Relaxed point defects in Hf2Y2N3 (R-3m)

Each is one defect in a periodic cell, named by the atoms that it adds and removes. Nearby atoms may have rearranged, and its site needn't be the most stable one. Unless it was free, the lattice is the bulk crystal's, which may come from another functional.

O in place of one N atom (Hf18N26OY18), relaxed in r2SCAN:
63
Lattice="5.0135 -8.6836 0 -10.0269 0 0 -13.3692 7.7187 -10.8352" pbc="T T T"
N -18.383 4.824 -10.833
Y -16.694 0.011 -9.402
Y -13.371 0.001 -9.427
Y -10.045 0.01 -9.403
Y -18.383 2.895 -9.43
Y -15.041 2.895 -9.426
Y -11.7 2.895 -9.427
Y -20.055 5.79 -9.43
Y -16.712 5.789 -9.43
Y -13.37 5.769 -9.402
N -13.369 -1.929 -7.891
N -10.02 -1.925 -7.904
N -6.693 -1.925 -7.905
N -15.05 0.961 -7.914
N -11.69 0.96 -7.91
N -8.356 0.957 -7.904
N -16.712 3.859 -7.893
N -13.371 3.87 -7.914
N -10.027 3.859 -7.891
Hf -10.033 -3.861 -6.716
Hf -6.681 -3.861 -6.714
Hf -3.344 -3.859 -6.718
Hf -11.705 -0.967 -6.718
Hf -8.357 -0.964 -6.721
Hf -5.01 -0.967 -6.714
Hf -13.37 1.93 -6.72
Hf -10.028 1.937 -6.718
Hf -6.686 1.936 -6.716
Hf -11.696 -2.9 -4.119
Hf -8.354 -2.901 -4.117
Hf -5.013 -2.895 -4.115
Hf -13.372 0.002 -4.121
Hf -10.026 -0.001 -4.114
Hf -6.678 0.002 -4.117
Hf -15.039 2.894 -4.117
Hf -11.702 2.896 -4.121
Hf -8.35 2.896 -4.119
N -8.355 -4.824 -2.945
N -5.012 -4.834 -2.921
N -1.671 -4.824 -2.942
N -10.026 -1.922 -2.931
N -6.692 -1.925 -2.926
N -3.333 -1.926 -2.921
N -11.69 0.96 -2.93
N -8.362 0.961 -2.931
N -5.013 0.964 -2.945
Y -1.671 -6.754 -1.405
Y 1.673 -6.755 -1.405
Y -5.013 -6.734 -1.433
Y -6.683 -3.86 -1.408
Y -3.342 -3.859 -1.409
Y 0.001 -3.86 -1.405
Y -8.338 -0.975 -1.432
Y -5.012 -0.966 -1.408
Y -1.688 -0.975 -1.433
N -3.353 -5.807 0
N 0 -5.789 -0.002
N 3.352 -5.806 -0.001
N -1.661 -2.876 0
N 1.661 -2.877 0.001
N -6.705 0 0.001
N -3.322 0 -0.001
O 0 0 0
